Relaxed structures from a DFT study of a free-standing 1.19 nm diameter [100] nanowire of TiN (Fm-3m); 50 atoms per repeat

They can include metastable forms, forms that only their symmetry keeps from distorting, and reference structures, such as a clean host or a free molecule. Many lattices were held, and may come from another functional.

A wire (25 N and 25 Ti atoms), relaxed in PBEsol:
50
Lattice="4.2346 0 0 0 23 0 0 -11.5 19.9186" pbc="T F F"
N 2.117 5.75 4.112
Ti 0 5.75 4.298
N 0 4.208 5.477
N 0 7.292 5.477
Ti 2.117 4.316 5.631
Ti 2.117 7.184 5.631
N 2.117 2.723 6.932
N 2.117 8.777 6.932
Ti 0 5.75 7.014
N 2.117 5.75 7.021
Ti 0 2.862 7.071
Ti 0 8.638 7.071
N 0 1.267 8.417
N 0 10.233 8.417
Ti 2.117 1.421 8.525
N 0 4.27 8.48
Ti 2.117 4.283 8.493
N 0 7.229 8.48
Ti 2.117 7.217 8.493
Ti 2.117 10.079 8.525
N 2.117 -0.098 9.959
Ti 0 0.088 9.959
Ti 0 2.804 9.959
N 2.117 2.811 9.959
Ti 0 5.75 9.959
N 2.117 5.75 9.959
Ti 0 8.696 9.959
N 2.117 8.689 9.959
Ti 0 11.412 9.959
N 2.117 11.598 9.959
Ti 2.117 1.421 11.393
N 0 4.271 11.438
Ti 2.117 4.283 11.426
N 0 7.23 11.438
Ti 2.117 7.217 11.426
Ti 2.117 10.079 11.393
N 0 1.267 11.502
N 0 10.233 11.502
Ti 0 2.862 12.847
Ti 0 8.638 12.847
Ti 0 5.75 12.905
N 2.117 5.75 12.898
N 2.117 2.723 12.986
N 2.117 8.777 12.986
Ti 2.117 4.316 14.287
Ti 2.117 7.184 14.287
N 0 4.208 14.441
N 0 7.292 14.441
Ti 0 5.75 15.621
N 2.117 5.75 15.807

A wire (25 N and 25 Ti atoms), relaxed in r2SCAN:
50
Lattice="4.2346 0 0 0 23 0 0 -11.5 19.9186" pbc="T F F"
N 2.117 5.75 4.076
Ti 4.234 5.75 4.257
N 0 4.192 5.441
N 0 7.309 5.44
Ti 2.117 4.3 5.598
Ti 2.117 7.201 5.598
N 2.117 2.697 6.908
N 2.117 8.803 6.907
Ti 0 2.838 7.048
Ti 0 5.75 6.981
N 2.117 5.75 6.995
Ti 4.234 8.662 7.047
N 0 1.229 8.402
N 0 10.271 8.401
Ti 2.117 1.387 8.511
N 0 4.259 8.469
Ti 2.117 4.275 8.485
N 0 7.241 8.469
Ti 2.117 7.225 8.485
Ti 2.117 10.113 8.51
N 2.117 -0.136 9.96
Ti 0 0.045 9.96
Ti 0 2.77 9.96
N 2.117 2.786 9.96
Ti 0 5.75 9.959
N 2.117 5.75 9.959
Ti 0 8.73 9.959
N 2.117 8.714 9.959
Ti 0 11.455 9.959
N 2.117 11.636 9.958
Ti 2.118 1.387 11.408
N 0 4.259 11.45
Ti 2.117 4.275 11.433
N 0 7.241 11.449
Ti 2.117 7.225 11.433
Ti 2.117 10.113 11.407
N 0 1.229 11.518
N 0 10.271 11.517
Ti 0 2.838 12.871
Ti 0 5.75 12.938
N 2.117 5.75 12.923
Ti 0 8.662 12.87
N 2.118 2.697 13.011
N 2.117 8.803 13.01
Ti 2.118 4.299 14.321
Ti 2.118 7.2 14.32
N 0 4.191 14.478
N 0 7.308 14.478
Ti 0.001 5.75 15.661
N 2.118 5.75 15.843
